Relaxed surfaces of Cu2MgSiSeS3 (Cm)

Miller indices refer to the conventional cell with roughly a = 7.8 Å, b = 7.7 Å, c = 6.5 Å, beta = 126.1°. A slab's termination, or an adsorbate's site, needn't be the most stable one. Unless it was free, the lattice is the bulk crystal's, which may come from another functional.

A (001) slab (6 Cu, 3 Mg, 9 S, 3 Se and 3 Si atoms), relaxed in r2SCAN with the first 10 atoms held:
24
Lattice="5.4623 0 0 -0.0075 5.4623 0 0 0 29.8927" pbc="T T F"
Cu 1.402 1.481 12.351
Cu 3.976 4.058 12.351
S 2.847 0.177 13.566
S 5.281 2.615 13.566
Mg 1.274 4.183 14.805
Si 4.08 1.381 14.857
S 5.288 0.174 16.159
Se 2.791 2.668 16.224
Cu 1.212 1.364 17.542
Cu 4.092 4.249 17.542
Cu 1.36 1.33 8.129
S 0.058 2.994 8.322
S 2.702 5.167 8.326
Mg 4.052 1.41 9.614
Si 1.384 4.075 9.643
S 2.582 2.867 10.97
Se 0.106 5.359 11.039
S 0.089 2.941 18.75
S 2.502 5.394 18.755
Mg 4.032 1.439 20.025
Si 1.33 4.132 20.057
S 2.681 3.068 21.341
Se 5.374 5.215 21.522
Cu 1.33 1.472 21.647

A (010) slab (6 Cu, 3 Mg, 9 S, 3 Se and 3 Si atoms), relaxed in r2SCAN:
24
Lattice="6.4407 0 0 -1.8646 6.2301 0 0 0 25.6822" pbc="T T F"
S 2.299 0.788 7.056
Cu 0.33 0.495 7.76
Se 1.428 4.002 8.727
Si 3.025 0.036 8.842
S 5.106 0.716 9.044
Mg -0.718 2.994 9.476
S 2.096 0.783 10.681
Cu 4.537 6.226 10.787
Cu 2.06 3.105 10.878
S 4.273 3.956 11.138
Se 5.408 0.927 12.841
Si 5.339 3.211 12.841
S 0.991 3.753 12.841
Mg 1.139 6.224 12.841
S 4.273 3.956 14.544
Cu 2.06 3.105 14.804
Cu 4.537 6.226 14.896
S 2.096 0.783 15.001
Mg -0.718 2.994 16.206
S 5.106 0.716 16.638
Si 3.025 0.036 16.841
Se 1.428 4.002 16.956
Cu 0.33 0.495 17.922
S 2.299 0.788 18.626

A (001) slab (6 Cu, 3 Mg, 9 S, 3 Se and 3 Si atoms), relaxed in r2SCAN with the first 8 atoms held:
24
Lattice="5.4623 0 0 -0.0075 5.4623 0 0 0 28.5748" pbc="T T F"
Cu 1.402 1.481 12.351
Cu 3.976 4.058 12.351
S 2.847 0.177 13.566
S 5.281 2.615 13.566
Mg 1.274 4.183 14.805
Si 4.08 1.381 14.857
S 5.288 0.174 16.159
Se 2.791 2.668 16.224
Cu 0.756 0.944 7.744
Cu 4.512 4.705 7.744
S 0.135 2.915 8.282
S 2.54 5.323 8.282
Mg 4.072 1.389 9.572
Si 1.377 4.079 9.656
S 2.603 2.855 10.911
Se 0.106 5.349 11.058
Cu 1.219 1.352 17.601
Cu 4.104 4.241 17.601
S 0.076 2.933 18.762
S 2.522 5.382 18.762
Mg 4.008 1.452 20.138
Si 1.339 4.117 20.129
S 2.525 2.933 21.353
Se 0.08 5.374 21.485

A (111) slab (8 Cu, 4 Mg, 12 S, 4 Se and 4 Si atoms), relaxed in r2SCAN with the first 12 atoms held:
32
Lattice="5.4623 0 0 -2.7054 9.6681 0 0 0 25.6292" pbc="T T F"
S 2.871 0.782 10.97
Cu 1.471 8.58 11.22
Se -0.108 6.773 11.632
Mg 1.409 4.733 12.015
S -0.157 2.838 12.279
Cu 1.288 1.087 12.604
S 2.857 8.842 13.025
Si -1.397 7.125 13.476
S 2.864 5.39 13.903
Cu 4.169 3.52 14.153
Se 2.59 1.713 14.564
Mg 1.402 9.341 14.948
S 0.117 9.233 7.262
S 0.174 5.744 7.778
Si 0.909 7.624 8.195
Se -0.233 2.175 8.585
Cu 1.139 4.084 8.883
Mg 1.331 0.227 9.067
S 2.642 7.818 9.381
Cu -1.202 6.117 9.549
S 2.932 4.281 10.135
Si 4.097 2.497 10.512
S -0.13 7.415 15.187
Cu 1.552 5.826 15.764
S 0.135 3.845 15.924
Si 1.271 2.078 16.407
Cu -1.757 7.621 16.658
S 0.205 0.233 16.824
Mg 3.601 4.477 17.279
Cu 3.988 1.198 17.705
Se 2.277 6.435 17.964
S 2.375 2.502 18.191

A (11-2) slab (8 Cu, 4 Mg, 12 S, 4 Se and 4 Si atoms), relaxed in r2SCAN with the first 12 atoms held:
32
Lattice="5.4623 0 0 -2.6828 9.7306 0 0 0 25.7041" pbc="T T F"
Mg 1.417 2.506 10.708
S 2.872 4.458 11.078
Cu 1.486 6.202 11.613
S 2.622 8.188 11.797
Si 4.073 0.164 12.247
Se -0.1 1.982 12.716
Cu 4.06 4.022 12.988
S 0.181 5.629 13.41
Mg -1.274 7.617 13.622
S 0.182 9.568 13.992
Cu 1.479 1.582 14.527
S 2.615 3.568 14.711
S 3.029 5.176 7.529
S -2.329 9.197 7.811
Cu 1.36 3.939 8.004
Mg 1.943 7.256 8.335
S -0.276 2.917 8.907
Cu 4.447 0.562 9.052
Si 4.119 4.756 9.333
Se -0.127 6.637 9.796
Cu -1.622 8.723 9.903
S 2.817 0.485 10.524
Si 1.356 5.251 15.185
Se 2.59 7.147 15.597
Cu 1.13 9.107 16.056
S 0.113 0.963 16.282
Mg 4.199 3.081 16.609
Cu -0.932 6.856 16.857
S 0.242 4.959 16.95
Si 1.873 0.749 17.433
S -0.077 8.6 17.901
Se 2.652 2.442 18.544
